Relaxed structures from a DFT study of an N vacancy near the interface of SiO2 on the polar faces of GaN

They can include metastable forms and reference structures, such as a clean host or a free molecule. Learned potentials proposed many of the starting structures, and made any amorphous part.

A periodic cell (Ga79H6N74O73Si33, charge -1), relaxed in r2SCAN:
265
Lattice="11.4786 0 0 -0.4415 11.4701 0 0.483 -0.349 25.1699" pbc="T T T"
N 2.295 8.829 0.439
N 8.448 7.168 0.524
N 4.583 11.091 0.591
N 9.36 4.176 0.713
N 6.236 4.849 0.725
N 3.224 5.718 0.735
N 0.115 6.465 0.738
N 5.405 7.978 0.701
N 1.869 0.443 0.831
N 7.211 1.883 0.841
N 10.697 9.543 0.828
N 7.716 10.331 0.834
N 10.306 1.173 0.908
N 4.053 2.7 0.919
N 0.985 3.463 0.864
Ga 4.068 9.323 1.227
Ga 3.7 0.858 1.342
Ga 7.978 5.402 1.319
Ga 1.881 7.042 1.295
Ga 10.242 7.715 1.275
Ga 7.194 8.525 1.336
Ga 1.017 10.071 1.323
Ga 6.751 0.088 1.377
Ga 8.966 2.419 1.444
Ga 5.852 3.12 1.426
Ga 11.096 4.729 1.397
Ga 5.007 6.159 1.415
Ga 0.555 1.691 1.506
Ga 2.742 3.989 1.456
Ga 9.444 10.874 1.5
N 4.089 9.284 3.216
N 6.746 0.071 3.325
N 3.649 0.842 3.309
N 5.821 3.041 3.3
N 11.111 4.718 3.349
N 7.986 5.459 3.306
N 1.908 7.022 3.274
N 10.24 7.754 3.254
N 7.192 8.517 3.277
N 1.01 10.047 3.28
N 0.575 1.673 3.424
N 8.94 2.434 3.388
N 2.75 3.973 3.38
N 5.022 6.194 3.356
N 9.413 10.839 3.42
Ga 0.121 6.514 3.928
Ga 5.422 8.014 3.935
Ga 2.347 8.8 3.94
Ga 1.892 0.357 3.97
Ga 10.276 1.172 4.031
Ga 7.177 1.854 3.975
Ga 4.053 2.634 3.967
Ga 0.981 3.477 4.013
Ga 9.322 4.246 4.012
Ga 3.253 5.755 3.998
Ga 8.487 7.23 3.958
Ga 10.73 9.525 3.956
Ga 7.633 10.292 3.977
Ga 4.536 11.054 3.953
Ga 6.25 4.781 4.109
N 1.884 0.391 5.921
N 7.178 1.898 5.909
N 4.032 2.679 5.914
N 0.974 3.507 5.942
N 3.372 5.782 5.941
N 0.167 6.536 5.896
N 8.552 7.353 5.9
N 5.443 8.129 5.886
N 2.356 8.835 5.9
N 10.758 9.587 5.906
N 7.647 10.357 5.928
N 4.538 11.108 5.914
N 10.281 1.207 5.974
N 9.252 4.335 5.961
Ga 5.867 3.324 6.304
Ga 3.648 0.906 6.545
Ga 8.908 2.503 6.53
Ga 2.769 4.029 6.543
Ga 11.086 4.768 6.538
Ga 1.981 7.028 6.519
Ga 10.301 7.814 6.542
Ga 9.421 10.853 6.543
Ga 6.749 0.146 6.558
Ga 0.595 1.702 6.561
Ga 5.273 6.309 6.649
Ga 7.208 8.587 6.571
Ga 4.116 9.33 6.571
Ga 1.023 10.091 6.577
Ga 7.823 5.68 6.671
N 5.863 3.309 8.374
N 1.938 7.069 8.447
N 6.767 0.172 8.518
N 3.655 0.933 8.5
N 0.613 1.693 8.522
N 8.928 2.485 8.462
N 2.726 4.042 8.49
N 11.146 4.742 8.484
N 10.277 7.83 8.503
N 9.445 10.841 8.497
N 4.984 6.322 8.623
N 7.209 8.594 8.552
N 4.136 9.345 8.554
N 1.031 10.117 8.558
N 8.06 5.55 8.65
Ga 10.27 1.205 9.008
Ga 4.089 2.775 9.003
Ga 0.168 6.547 9.004
Ga 7.15 2.007 9.071
Ga 9.382 4.249 9.138
Ga 2.349 8.818 9.148
Ga 4.553 11.161 9.117
Ga 1.92 0.427 9.214
Ga 0.99 3.489 9.167
Ga 6.274 5.022 9.246
Ga 3.222 5.799 9.188
Ga 8.528 7.327 9.226
Ga 5.473 8.068 9.234
Ga 10.76 9.574 9.205
Ga 7.681 10.38 9.166
N 10.244 1.212 10.891
N 4.017 2.791 10.905
N 0.233 6.55 10.876
N 7.128 1.991 11.045
N 9.374 4.226 11.088
N 3.228 5.789 11.122
N 2.384 8.826 11.104
N 7.749 10.401 11.121
N 4.544 11.18 11.104
N 0.918 3.46 11.198
N 8.525 7.309 11.21
N 10.804 9.519 11.248
N 1.939 0.437 11.284
N 6.224 4.98 11.273
N 5.496 8.088 11.262
Ga 4.137 9.375 11.493
Ga 11.119 4.866 11.607
Ga 6.806 0.197 11.685
Ga 3.759 1.084 11.705
Ga 0.449 1.612 11.675
Ga 8.923 2.439 11.654
Ga 5.732 3.149 11.712
Ga 10.365 7.63 11.675
Ga 9.547 10.936 11.676
Ga 2.738 4.016 11.775
Ga 8.03 5.475 11.766
Ga 1.901 7.025 11.797
Ga 7.283 8.654 11.902
Ga 1.104 10.064 11.916
Ga 4.922 6.293 11.963
O 10.658 6.049 13.076
O 10.946 0.332 13.193
O 4.88 2.068 13.193
H 2.75 3.908 13.3
H 1.683 6.969 13.306
O 6.653 -0.124 13.434
O 8.927 2.007 13.423
O 8.187 5.338 13.563
O 7.417 8.976 13.697
O 1.452 9.784 13.672
O 4.804 6.391 13.798
Si 9.816 0.949 14.248
Si 9.61 5.6 14.243
Si 7.073 10.396 14.401
Si 4.953 2.442 14.794
O 8.486 11.16 14.779
O 6.057 3.65 14.868
O 3.166 8.1 14.92
Si 2.378 9.512 14.944
O 10.117 4.271 14.991
O 3.535 10.665 14.956
Si 3.932 6.689 15.12
O 3.504 2.931 15.324
O 2.811 5.507 15.323
O 9.626 6.849 15.28
O 10.582 1.701 15.461
O 5.417 1.22 15.738
O 0.972 3.529 15.685
O 6.094 10.265 15.704
Si 10.885 3.221 15.938
Si 2.488 4.04 15.923
O 7.37 5.847 16.036
Si 4.729 11.098 15.969
Si 6.776 4.32 16.159
O 1.533 9.58 16.311
Si 8.519 6.951 16.439
O 4.78 6.794 16.544
O 7.896 3.294 16.703
O 8.175 8.525 16.669
O 10.493 9.871 16.859
O 5.62 4.446 17.298
O 10.345 3.349 17.482
O 2.628 4.116 17.511
Si 0.487 9.586 17.512
Si 9.014 9.652 17.493
O 4.231 10.804 17.48
O 8.103 10.976 17.686
Si 5.266 5.937 17.854
O 9.116 6.471 17.867
Si 8.811 3.202 18.047
O 0.515 8.153 18.292
O 0.9 10.779 18.548
O 6.597 6.434 18.686
O 8.559 1.82 18.83
Si 2.745 4.861 18.92
O 4.061 5.816 18.921
Si 4.868 -0.189 19.015
Si 8.001 0.315 18.998
O 9.372 9.198 19.015
O 8.345 4.363 19.089
Si 8.131 5.973 19.059
O 6.41 0.267 19.151
O 1.453 5.794 19.206
O 3.973 1.145 19.259
Si 0.98 7.294 19.591
O 2.9 3.646 19.954
O 4.018 10.034 19.995
Si 1.191 -0.149 20.077
O 2.255 8.046 20.235
O 1.638 1.394 20.284
Si 3.122 2.085 20.281
O 8.146 11.079 20.343
Si 9.425 10.097 20.371
O 8.591 6.62 20.456
O 10.693 11.089 20.504
O 11.22 7.132 20.643
Si 2.87 9.365 20.947
O 1.689 10.464 21.068
Si 9.762 7.352 21.307
O 9.467 8.939 21.482
O 3.977 2.164 21.644
O 5.354 -0.004 22.32
O 3.248 8.903 22.463
Si 4.839 1.438 22.787
O 9.657 6.725 22.82
O 5.732 8.917 23.414
O 6.053 2.211 23.538
O 4.91 4.439 23.506
O 1.133 7.608 23.499
O 9.779 2.211 23.625
O 8.365 4.393 23.614
O 11.059 4.571 23.553
O 2.325 5.004 23.585
O 1.108 1.152 23.707
O 6.969 6.526 23.657
O 7.789 -0.299 23.767
O 4.27 6.879 23.807
O 8.33 8.592 23.833
Si 2.294 8.666 23.783
O 9.91 10.625 23.817
Ga 5.597 10.66 23.777
O 3.686 0.994 23.91
O 1.638 10.163 23.863
Ga 6.602 3.984 23.954
Ga 0.765 5.868 23.957
Si 8.527 7.004 23.953
Ga 10.848 0.867 24.112
Si 9.785 3.75 24.06
Si 3.776 5.351 24.112
Si 5.732 7.52 24.105
Si 2.299 0.246 24.243
Si 8.447 10.129 24.237
H 7.713 1.475 24.986
H 1.478 3.076 25.01
H 11.124 9.311 24.982
H 4.54 2.379 25.074

A periodic cell (Ga79H6N74O73Si33, charge -1), relaxed in r2SCAN:
265
Lattice="11.4786 0 0 -0.4415 11.4701 0 0.483 -0.349 25.1699" pbc="T T T"
N 2.333 8.857 0.444
N 8.493 7.253 0.474
N 9.427 4.179 0.646
N 4.614 11.127 0.636
N 6.292 4.898 0.731
N 3.264 5.736 0.732
N 0.148 6.492 0.707
N 5.432 8.013 0.709
N 1.045 3.472 0.843
N 10.738 9.592 0.817
N 7.732 10.38 0.844
N 1.917 0.477 0.858
N 10.33 1.205 0.902
N 7.201 1.957 0.927
N 4.164 2.738 1.002
Ga 8.075 5.46 1.199
Ga 10.288 7.758 1.242
Ga 11.153 4.746 1.348
Ga 1.914 7.065 1.275
Ga 7.214 8.568 1.337
Ga 4.1 9.353 1.251
Ga 1.058 10.102 1.328
Ga 6.775 0.144 1.423
Ga 3.746 0.903 1.387
Ga 8.991 2.452 1.435
Ga 5.046 6.197 1.415
Ga 0.581 1.715 1.509
Ga 2.794 3.998 1.451
Ga 9.471 10.904 1.499
Ga 5.919 3.249 1.601
N 8.193 5.548 3.125
N 1.931 7.046 3.248
N 10.299 7.807 3.222
N 4.117 9.309 3.248
N 11.191 4.728 3.298
N 7.196 8.556 3.281
N 1.047 10.08 3.285
N 6.757 0.157 3.377
N 3.7 0.902 3.356
N 0.588 1.679 3.425
N 8.952 2.449 3.383
N 2.783 3.973 3.375
N 5.045 6.224 3.357
N 9.422 10.855 3.419
N 5.898 3.283 3.514
Ga 9.413 4.255 3.925
Ga 0.143 6.529 3.896
Ga 8.549 7.294 3.898
Ga 2.365 8.813 3.943
Ga 1.924 0.387 3.98
Ga 10.282 1.183 4.03
Ga 4.11 2.701 4.04
Ga 1.017 3.476 4.004
Ga 3.25 5.76 3.963
Ga 5.433 8.014 3.97
Ga 10.76 9.559 3.951
Ga 7.634 10.333 3.987
Ga 4.553 11.076 3.988
Ga 7.18 1.953 4.062
Ga 6.526 5.09 4.117
N 1.861 0.361 5.929
N 0.956 3.443 5.931
N 9.383 4.233 5.876
N 3.154 5.731 5.893
N 0.109 6.522 5.868
N 8.525 7.332 5.858
N 5.412 7.901 5.94
N 2.342 8.813 5.903
N 10.737 9.563 5.902
N 7.59 10.337 5.939
N 4.53 11.04 5.948
N 10.238 1.159 5.974
N 7.078 2.015 5.995
N 3.993 2.634 5.971
Ga 7.931 5.498 6.295
Ga 8.885 2.471 6.531
Ga 11.122 4.732 6.521
Ga 1.888 7.024 6.506
Ga 10.259 7.79 6.527
Ga 9.382 10.809 6.543
Ga 6.716 0.175 6.579
Ga 3.623 0.848 6.57
Ga 0.556 1.656 6.564
Ga 5.678 3.41 6.647
Ga 2.701 3.964 6.565
Ga 4.963 5.971 6.643
Ga 7.155 8.521 6.558
Ga 4.122 9.229 6.585
Ga 1.001 10.064 6.579
N 7.946 5.479 8.418
N 1.897 7.022 8.439
N 6.733 0.116 8.538
N 3.604 0.87 8.527
N 0.57 1.644 8.525
N 8.884 2.433 8.461
N 2.673 3.986 8.516
N 11.099 4.7 8.468
N 10.227 7.775 8.485
N 7.161 8.539 8.529
N 9.402 10.791 8.496
N 5.793 3.179 8.599
N 4.936 6.255 8.616
N 4.098 9.29 8.563
N 0.984 10.063 8.559
Ga 10.228 1.158 9.008
Ga 0.126 6.502 8.988
Ga 7.132 1.922 9.14
Ga 3.994 2.697 9.097
Ga 9.299 4.225 9.062
Ga 8.458 7.229 9.131
Ga 2.306 8.768 9.147
Ga 4.515 11.106 9.13
Ga 1.867 0.369 9.228
Ga 0.927 3.438 9.182
Ga 6.226 4.958 9.246
Ga 3.167 5.746 9.21
Ga 5.429 8.002 9.212
Ga 10.71 9.519 9.198
Ga 7.641 10.314 9.158
N 10.193 1.162 10.89
N 0.192 6.502 10.855
N 3.93 2.735 10.985
N 9.303 4.196 11.023
N 7.096 1.928 11.097
N 3.176 5.736 11.141
N 8.467 7.234 11.142
N 2.338 8.774 11.1
N 7.706 10.341 11.113
N 4.501 11.127 11.123
N 0.851 3.406 11.21
N 10.754 9.464 11.249
N 1.887 0.38 11.288
N 6.181 4.932 11.273
N 5.453 8.031 11.251
Ga 4.094 9.315 11.489
Ga 11.053 4.82 11.568
Ga 10.303 7.573 11.631
Ga 6.768 0.134 11.701
Ga 3.705 1.014 11.743
Ga 0.394 1.551 11.701
Ga 8.888 2.406 11.65
Ga 5.684 3.094 11.721
Ga 9.501 10.886 11.667
Ga 2.66 3.971 11.822
Ga 7.98 5.425 11.767
Ga 1.846 6.979 11.801
Ga 7.245 8.591 11.877
Ga 1.06 10.01 11.915
Ga 4.881 6.243 11.961
O 10.603 6.008 13.035
O 10.945 0.317 13.182
O 4.872 2.028 13.223
H 2.635 3.894 13.348
H 1.616 6.945 13.309
O 6.638 -0.174 13.449
O 8.946 2.009 13.429
O 8.165 5.272 13.562
O 7.413 8.927 13.676
O 1.465 9.778 13.666
O 4.787 6.349 13.797
Si 9.815 0.93 14.245
Si 9.59 5.56 14.23
Si 7.075 10.344 14.397
O 8.491 11.123 14.747
Si 4.963 2.416 14.815
O 6.058 3.633 14.876
O 3.162 8.075 14.904
Si 2.39 9.497 14.936
O 10.138 4.252 14.983
O 3.556 10.641 14.953
Si 3.923 6.664 15.121
O 9.613 6.826 15.247
O 2.804 5.484 15.341
O 3.518 2.908 15.353
O 10.574 1.673 15.469
O 0.982 3.485 15.695
O 6.109 10.224 15.713
O 5.443 1.194 15.753
Si 10.891 3.196 15.937
Si 2.492 4.013 15.938
O 7.36 5.854 16.025
Si 4.748 11.073 15.971
Si 6.778 4.321 16.154
O 1.551 9.573 16.305
Si 8.52 6.952 16.417
O 4.778 6.786 16.539
O 8.2 8.532 16.641
O 7.911 3.309 16.698
O 10.514 9.884 16.846
O 5.63 4.444 17.3
O 10.356 3.342 17.48
O 2.628 4.096 17.526
Si 0.505 9.596 17.505
Si 9.032 9.662 17.472
O 4.235 10.793 17.481
O 8.12 10.987 17.666
O 9.12 6.475 17.844
Si 5.273 5.936 17.851
Si 8.821 3.211 18.044
O 0.527 8.165 18.289
O 0.926 10.792 18.533
O 6.606 6.44 18.677
O 8.562 1.829 18.823
Si 2.754 4.86 18.924
O 4.07 5.814 18.918
Si 4.878 -0.179 19.009
Si 8.012 0.321 18.979
Si 8.143 5.984 19.046
O 9.383 9.208 18.994
O 6.423 0.269 19.131
O 8.362 4.375 19.086
O 1.464 5.799 19.195
O 3.999 1.164 19.259
Si 1.002 7.301 19.582
O 2.914 3.657 19.971
O 4.028 10.056 20.001
Si 1.208 -0.141 20.064
O 2.284 8.046 20.218
O 1.667 1.395 20.29
Si 3.146 2.096 20.289
Si 9.441 10.117 20.345
O 8.153 11.085 20.324
O 8.612 6.645 20.434
O 10.7 11.121 20.465
O 11.244 7.141 20.637
Si 2.881 9.37 20.938
O 1.679 10.448 21.058
Si 9.783 7.377 21.284
O 9.503 8.965 21.459
O 3.995 2.179 21.657
O 5.346 0.022 22.363
O 3.273 8.909 22.448
Si 4.855 1.477 22.815
O 9.666 6.776 22.803
O 5.728 8.971 23.45
O 9.846 2.236 23.544
O 4.955 4.473 23.5
O 11.083 4.625 23.487
O 1.162 7.654 23.503
O 6.081 2.234 23.564
O 8.389 4.393 23.598
O 2.364 5.036 23.574
O 1.154 1.176 23.724
O 7.001 6.586 23.654
O 7.797 -0.215 23.808
O 4.299 6.908 23.811
Si 2.339 8.698 23.784
O 8.323 8.681 23.791
Ga 5.614 10.712 23.823
O 9.926 10.67 23.816
Ga 0.799 5.902 23.925
Si 8.548 7.103 23.926
O 1.718 10.209 23.87
O 3.721 1.079 23.969
Si 9.832 3.768 23.999
Ga 6.636 3.997 23.975
Ga 10.887 0.904 24.103
Si 3.814 5.375 24.108
Si 5.754 7.561 24.112
Si 8.457 10.203 24.246
Si 2.352 0.289 24.272
H 1.547 3.062 24.99
H 11.166 9.371 24.971
H 7.617 1.584 25.072
H 4.752 2.406 25.158

A periodic cell (Ga79H6N74O73Si33, net moment 1 μB), relaxed in r2SCAN:
265
Lattice="11.4786 0 0 -0.4415 11.4701 0 0.483 -0.349 25.1699" pbc="T T T"
N 2.285 8.876 0.431
N 8.441 7.222 0.516
N 4.581 11.145 0.601
N 9.358 4.21 0.713
N 6.227 4.913 0.742
N 3.193 5.756 0.694
N 0.096 6.504 0.713
N 5.398 8.052 0.666
N 0.995 3.491 0.848
N 10.695 9.583 0.831
N 7.708 10.383 0.845
N 1.88 0.488 0.854
N 10.301 1.21 0.91
N 7.173 1.964 0.923
N 4.115 2.753 0.985
Ga 4.055 9.379 1.209
Ga 7.986 5.457 1.284
Ga 4.968 6.242 1.332
Ga 1.859 7.088 1.255
Ga 10.233 7.754 1.262
Ga 7.184 8.574 1.322
Ga 1.014 10.115 1.322
Ga 6.744 0.142 1.389
Ga 3.711 0.915 1.359
Ga 8.964 2.452 1.443
Ga 2.751 4.018 1.429
Ga 11.106 4.762 1.362
Ga 0.551 1.726 1.506
Ga 9.442 10.91 1.499
Ga 5.873 3.241 1.571
N 1.865 7.072 3.238
N 4.069 9.356 3.208
N 6.742 0.146 3.349
N 3.676 0.928 3.344
N 11.128 4.736 3.32
N 8.014 5.503 3.287
N 4.923 6.323 3.254
N 10.222 7.785 3.254
N 7.177 8.553 3.275
N 1.005 10.093 3.284
N 0.574 1.693 3.424
N 8.945 2.446 3.393
N 2.755 3.994 3.365
N 9.407 10.858 3.421
N 5.872 3.262 3.497
Ga 3.182 5.796 3.923
Ga 0.097 6.534 3.904
Ga 5.391 8.09 3.899
Ga 2.333 8.835 3.922
Ga 1.909 0.398 3.97
Ga 10.283 1.179 4.03
Ga 7.186 1.924 4.022
Ga 4.088 2.716 4.027
Ga 0.989 3.49 3.998
Ga 9.354 4.249 3.967
Ga 8.478 7.263 3.955
Ga 10.727 9.548 3.951
Ga 7.625 10.33 3.972
Ga 4.534 11.106 3.962
Ga 6.234 5.11 4.05
N 1.915 0.387 5.924
N 1.014 3.457 5.93
N 9.387 4.214 5.912
N 3.221 5.764 5.87
N 0.122 6.514 5.876
N 8.459 7.191 5.921
N 5.419 8.075 5.871
N 2.344 8.83 5.885
N 10.738 9.53 5.905
N 7.643 10.298 5.928
N 4.548 11.092 5.926
N 10.304 1.143 5.976
N 7.204 1.876 5.951
N 4.152 2.736 5.979
Ga 5.03 6.242 6.432
Ga 8.96 2.426 6.546
Ga 11.156 4.724 6.533
Ga 1.904 7.041 6.498
Ga 10.243 7.753 6.54
Ga 6.762 0.102 6.575
Ga 3.679 0.914 6.561
Ga 0.607 1.668 6.571
Ga 5.985 3.253 6.61
Ga 2.772 3.995 6.554
Ga 7.976 5.37 6.619
Ga 7.187 8.52 6.566
Ga 4.102 9.313 6.57
Ga 1.012 10.078 6.571
Ga 9.418 10.802 6.551
N 5.021 6.232 8.449
N 1.937 7.03 8.423
N 6.773 0.115 8.532
N 3.652 0.884 8.511
N 0.616 1.654 8.529
N 8.933 2.431 8.475
N 2.727 3.992 8.493
N 11.147 4.697 8.477
N 10.266 7.777 8.492
N 7.206 8.537 8.531
N 4.132 9.295 8.542
N 1.02 10.077 8.549
N 9.44 10.792 8.501
N 5.853 3.197 8.551
N 8.039 5.484 8.587
Ga 10.28 1.152 9.026
Ga 0.168 6.502 9
Ga 4.052 2.709 9.07
Ga 9.385 4.195 9.143
Ga 3.24 5.758 9.139
Ga 2.339 8.779 9.137
Ga 4.554 11.112 9.13
Ga 1.916 0.379 9.228
Ga 7.182 1.918 9.152
Ga 0.987 3.446 9.188
Ga 8.517 7.264 9.2
Ga 5.468 7.992 9.171
Ga 10.752 9.523 9.207
Ga 7.681 10.317 9.174
Ga 6.27 4.962 9.253
N 10.244 1.165 10.904
N 0.235 6.503 10.865
N 3.992 2.739 10.955
N 7.137 1.934 11.097
N 9.369 4.184 11.082
N 3.249 5.754 11.067
N 2.38 8.782 11.085
N 7.749 10.346 11.123
N 4.544 11.13 11.113
N 0.914 3.415 11.214
N 8.519 7.252 11.181
N 5.495 8.024 11.203
N 10.8 9.467 11.248
N 1.937 0.387 11.288
N 6.222 4.938 11.261
Ga 4.14 9.315 11.466
Ga 11.118 4.827 11.611
Ga 6.808 0.137 11.711
Ga 3.756 1.027 11.747
Ga 0.447 1.557 11.707
Ga 8.933 2.395 11.683
Ga 5.727 3.099 11.73
Ga 10.36 7.577 11.672
Ga 9.548 10.886 11.688
Ga 2.734 3.993 11.784
Ga 8.026 5.432 11.772
Ga 1.912 6.978 11.769
Ga 7.276 8.596 11.886
Ga 1.104 10.014 11.917
Ga 4.921 6.252 11.954
O 10.645 6.029 13.06
O 10.963 0.297 13.198
O 4.889 2.026 13.211
H 2.759 3.974 13.31
H 1.719 6.897 13.28
O 8.943 1.966 13.444
O 6.65 -0.176 13.453
O 8.19 5.296 13.563
O 7.395 8.917 13.684
O 1.473 9.75 13.663
O 4.804 6.369 13.779
Si 9.614 5.565 14.245
Si 9.829 0.901 14.265
Si 7.073 10.336 14.411
Si 4.967 2.413 14.812
O 8.501 11.095 14.76
O 6.066 3.627 14.87
O 3.173 8.072 14.913
Si 2.391 9.486 14.946
O 10.143 4.229 14.96
O 3.546 10.641 14.963
Si 3.941 6.663 15.115
O 3.516 2.902 15.331
O 2.826 5.477 15.318
O 9.637 6.814 15.276
O 10.589 1.659 15.475
O 5.442 1.19 15.748
O 0.987 3.489 15.672
O 6.099 10.222 15.718
Si 10.899 3.189 15.933
Si 2.497 4.013 15.925
O 7.381 5.83 16.031
Si 4.739 11.071 15.982
Si 6.786 4.303 16.16
O 1.534 9.558 16.303
Si 8.529 6.936 16.436
O 4.8 6.774 16.527
O 8.192 8.515 16.646
O 7.912 3.282 16.7
O 10.498 9.876 16.857
O 5.63 4.43 17.298
O 10.359 3.342 17.471
O 2.622 4.103 17.512
Si 0.492 9.595 17.509
Si 9.017 9.646 17.484
O 4.229 10.801 17.493
O 8.1 10.967 17.677
Si 5.278 5.924 17.848
O 9.125 6.469 17.866
Si 8.828 3.195 18.045
O 0.517 8.175 18.311
O 0.913 10.803 18.525
O 6.608 6.421 18.682
O 8.58 1.812 18.826
Si 2.745 4.866 18.912
O 4.065 5.815 18.906
Si 4.871 -0.175 19.023
Si 8.005 0.313 18.989
O 9.365 9.187 19.006
O 6.414 0.282 19.143
O 8.365 4.357 19.086
Si 8.143 5.966 19.059
O 1.458 5.806 19.191
O 3.983 1.161 19.279
Si 0.991 7.301 19.595
O 2.896 3.661 19.958
O 4.022 10.053 20.01
Si 1.188 -0.136 20.055
O 2.272 8.044 20.243
O 1.637 1.403 20.285
Si 3.117 2.103 20.288
O 8.138 11.071 20.335
Si 9.425 10.1 20.354
O 8.605 6.617 20.456
O 10.685 11.103 20.467
O 11.236 7.131 20.655
Si 2.864 9.38 20.941
O 1.668 10.462 21.051
Si 9.772 7.364 21.299
O 9.481 8.95 21.475
O 3.949 2.203 21.668
O 5.33 0.054 22.338
O 3.234 8.944 22.47
Si 4.82 1.494 22.81
O 9.659 6.761 22.826
O 5.731 8.98 23.377
O 4.906 4.482 23.496
O 2.31 5.076 23.527
O 1.099 7.674 23.51
O 9.76 2.242 23.633
O 6.04 2.252 23.576
O 8.351 4.432 23.635
O 11.052 4.597 23.551
O 6.967 6.58 23.644
O 1.11 1.212 23.736
O 7.781 -0.229 23.805
O 4.273 6.927 23.786
O 8.32 8.649 23.835
Si 2.272 8.724 23.777
Ga 5.594 10.716 23.777
O 9.905 10.668 23.823
Ga 0.744 5.919 23.92
Si 8.522 7.061 23.94
O 1.633 10.227 23.87
O 3.688 1.066 23.96
Ga 6.59 4.02 23.967
Ga 10.845 0.909 24.107
Si 9.775 3.783 24.056
Si 3.759 5.401 24.068
Si 5.73 7.584 24.066
Si 8.439 10.186 24.244
Si 2.303 0.303 24.263
H 1.482 3.083 24.994
H 11.123 9.35 24.984
H 7.61 1.598 25.067
H 4.708 2.426 25.141
